Relaxed surfaces of MoN (P-6m2)

Miller indices refer to the conventional cell with roughly a = 2.9 Å, c = 2.9 Å. A slab's termination, or an adsorbate's site, needn't be the most stable one. Unless it was free, the lattice is the bulk crystal's, which may come from another functional.

A (0001) slab with N2 beyond the crystal's formula (8 Mo and 10 N atoms), relaxed in r2SCAN:
18
Lattice="2.8621 0 0 0 4.9573 0 0 0 28.7807" pbc="T T F"
N 1.431 0.54 7.815
Mo 0 0.032 8.822
N 0 1.402 10.293
N 1.431 3.945 10.27
Mo 1.431 2.283 11.489
Mo 0 4.762 11.599
N 0 1.461 12.989
N 1.431 3.938 13.004
Mo 1.431 2.283 14.39
Mo 0 4.779 14.39
N 0 1.461 15.792
N 1.431 3.938 15.777
Mo 0 4.762 17.182
Mo 1.431 2.283 17.291
N 0 1.402 18.488
N 1.431 3.945 18.511
Mo 0 0.032 19.959
N 1.431 0.54 20.966

A (0001) slab (10 Mo and 10 N atoms), relaxed in r2SCAN:
20
Lattice="2.8621 0 0 0 4.9573 0 0 0 28.7807" pbc="T T F"
N 1.431 4.087 7.583
Mo 1.431 2.523 8.729
Mo 0 4.928 8.708
N 0 1.662 10.103
N 1.431 4.136 10.168
Mo 1.431 2.481 11.541
Mo 0 0.004 11.556
N 0 1.658 12.945
N 1.431 4.134 12.942
Mo 1.431 2.486 14.39
Mo 0 4.953 14.39
N 0 1.658 15.836
N 1.431 4.134 15.838
Mo 0 0.004 17.225
Mo 1.431 2.481 17.239
N 1.431 4.136 18.613
N 0 1.662 18.677
Mo 1.431 2.523 20.052
Mo 0 4.928 20.073
N 1.431 4.087 21.198

A (0001) slab with Mo2 beyond the crystal's formula (10 Mo and 8 N atoms), relaxed in r2SCAN:
18
Lattice="2.8621 0 0 0 4.9573 0 0 0 28.7807" pbc="T T F"
N 1.431 3.086 7.882
Mo 0 3.719 8.911
Mo 1.431 1.47 9.264
N 1.431 4.692 10.321
Mo 1.431 2.898 11.389
Mo 0 0.537 11.614
N 0 2.25 12.978
N 1.431 4.726 13.097
Mo 0 0.605 14.39
Mo 1.431 3.053 14.39
N 1.431 4.726 15.683
N 0 2.25 15.803
Mo 0 0.537 17.166
Mo 1.431 2.898 17.391
N 1.431 4.692 18.459
Mo 1.431 1.47 19.517
Mo 0 3.719 19.869
N 1.431 3.086 20.899

A (10-10) slab with N added as an adsorbate (20 Mo and 21 N atoms), relaxed in RPBE with the first 20 atoms held:
41
Lattice="-5.7234 2.8851 0 -2.8617 -5.7702 0 0 0 22.9086" pbc="T T F"
N -7.154 -2.885 6.167
N -4.293 -2.885 6.167
N -1.431 -2.885 6.167
N -4.293 0 6.167
N -1.431 0 6.167
Mo -2.862 -4.328 6.885
Mo -5.723 -1.443 6.885
Mo -2.862 -1.443 6.885
Mo -5.723 1.443 6.885
Mo -2.862 1.443 6.885
N -4.293 -4.328 8.539
N -7.154 -1.443 8.539
N -4.293 -1.443 8.539
N -1.431 -1.443 8.539
N -4.293 1.443 8.539
Mo -5.723 -2.885 9.371
Mo -2.862 -2.885 9.371
Mo -5.723 0 9.371
Mo -2.862 0 9.371
Mo 0 0 9.371
N -4.292 -2.846 11.045
N -7.154 -0.039 11.045
N -1.431 0 11.023
N -7.178 -2.912 11.056
N -4.268 0.027 11.056
Mo -2.847 -4.369 11.927
Mo -5.718 -4.316 11.859
Mo -5.723 -1.443 11.943
Mo -2.877 -1.401 11.927
Mo -5.728 1.431 11.859
N -4.32 -4.308 13.505
N -1.403 -1.462 13.505
N -7.172 -1.51 13.63
N -4.274 -1.375 13.63
Mo -5.724 -2.959 14.244
Mo -2.862 -2.885 14.189
Mo -5.722 0.074 14.244
Mo -2.837 0.116 14.427
Mo -5.748 2.769 14.427
N -4.293 1.443 15.045
N -1.431 0 15.715

A (10-10) slab with N added as an adsorbate (20 Mo and 21 N atoms), relaxed in RPBE with the first 20 atoms held:
41
Lattice="-5.7234 2.8851 0 -2.8617 -5.7702 0 0 0 22.9086" pbc="T T F"
Mo -5.723 -2.885 6.191
Mo -2.862 -2.885 6.191
Mo -5.723 0 6.191
Mo -2.862 0 6.191
Mo 0 0 6.191
N -4.293 -4.328 6.792
N -7.154 -1.443 6.792
N -4.293 -1.443 6.792
N -1.431 -1.443 6.792
N -4.293 1.443 6.792
Mo -2.862 -4.328 8.539
Mo -5.723 -1.443 8.539
Mo -2.862 -1.443 8.539
Mo -5.723 1.443 8.539
Mo -2.862 1.443 8.539
N -7.154 -2.885 9.371
N -4.293 -2.885 9.371
N -1.431 -2.885 9.371
N -4.293 0 9.371
N -1.431 0 9.371
Mo -5.724 -2.883 11.042
Mo -2.847 -2.887 11.062
Mo -5.719 -0.019 11.079
Mo -2.867 0.023 11.079
Mo -0.016 0.004 11.062
N -4.391 -4.326 11.839
N -7.058 -1.44 11.838
N -4.266 -1.457 11.864
N -1.431 -1.44 11.883
N -4.321 1.462 11.865
Mo -5.677 -4.331 13.537
Mo -5.772 -1.432 13.537
Mo -2.878 -1.445 13.569
Mo -5.709 1.454 13.57
N -7.132 -2.918 14.233
N -4.318 -2.847 14.23
N -7.108 0.024 14.239
N -1.483 -0.019 14.245
N -4.295 0.003 14.254
Mo -2.864 -4.323 14.854
N -2.863 -4.322 16.499

A (10-10) slab (20 Mo and 20 N atoms), relaxed in RPBE with the first 20 atoms held:
40
Lattice="-5.7234 2.8851 0 -2.8617 -5.7702 0 0 0 22.9086" pbc="T T F"
N -7.154 -2.885 6.167
N -4.293 -2.885 6.167
N -1.431 -2.885 6.167
N -4.293 0 6.167
N -1.431 0 6.167
Mo -2.862 -4.328 6.885
Mo -5.723 -1.443 6.885
Mo -2.862 -1.443 6.885
Mo -5.723 1.443 6.885
Mo -2.862 1.443 6.885
N -4.293 -4.328 8.539
N -7.154 -1.443 8.539
N -4.293 -1.443 8.539
N -1.431 -1.443 8.539
N -4.293 1.443 8.539
Mo -5.723 -2.885 9.371
Mo -2.862 -2.885 9.371
Mo -5.723 0 9.371
Mo -2.862 0 9.371
Mo 0 0 9.371
N -4.288 -2.873 11.047
N -7.158 -0.012 11.047
N -1.431 0 11.034
N -7.16 -2.904 11.056
N -4.287 0.019 11.056
Mo -5.716 -4.326 11.888
Mo -2.856 -4.339 11.918
Mo -5.723 -1.443 11.94
Mo -2.867 -1.431 11.918
Mo -5.73 1.441 11.888
N -4.305 -4.339 13.577
N -7.156 -1.465 13.62
N -4.29 -1.42 13.62
N -1.419 -1.431 13.577
Mo -2.862 -2.885 14.231
Mo -5.75 -2.967 14.256
Mo -5.697 0.082 14.256
Mo -2.891 0.085 14.267
Mo -5.694 2.8 14.267
N -4.293 1.443 15.009

A (10-10) slab with H added as an adsorbate (1 H, 20 Mo and 20 N atoms), relaxed in RPBE with the first 20 atoms held:
41
Lattice="-5.7234 2.8851 0 -2.8617 -5.7702 0 0 0 22.9086" pbc="T T F"
N -7.154 -2.885 6.167
N -4.293 -2.885 6.167
N -1.431 -2.885 6.167
N -4.293 0 6.167
N -1.431 0 6.167
Mo -2.862 -4.328 6.885
Mo -5.723 -1.443 6.885
Mo -2.862 -1.443 6.885
Mo -5.723 1.443 6.885
Mo -2.862 1.443 6.885
N -4.293 -4.328 8.539
N -7.154 -1.443 8.539
N -4.293 -1.443 8.539
N -1.431 -1.443 8.539
N -4.293 1.443 8.539
Mo -5.723 -2.885 9.371
Mo -2.862 -2.885 9.371
Mo -5.723 0 9.371
Mo -2.862 0 9.371
Mo 0 0 9.371
N -4.287 -2.873 11.047
N -1.437 -2.895 11.044
N -1.434 0.004 11.038
N -7.162 -2.903 11.054
N -4.29 0.018 11.051
Mo -5.724 -4.326 11.892
Mo -2.862 -4.339 11.918
Mo -5.721 -1.439 11.936
Mo -2.862 -1.425 11.919
Mo -5.727 1.442 11.893
N -4.298 -4.334 13.583
N -7.163 -1.471 13.579
N -4.277 -1.411 13.619
N -1.408 -1.428 13.562
Mo -5.744 -2.961 14.248
Mo -2.87 -2.889 14.268
Mo -5.693 0.059 14.295
Mo -2.899 0.096 14.267
Mo -5.688 2.803 14.253
N -4.278 1.466 15.012
H -1.44 -2.87 15.539
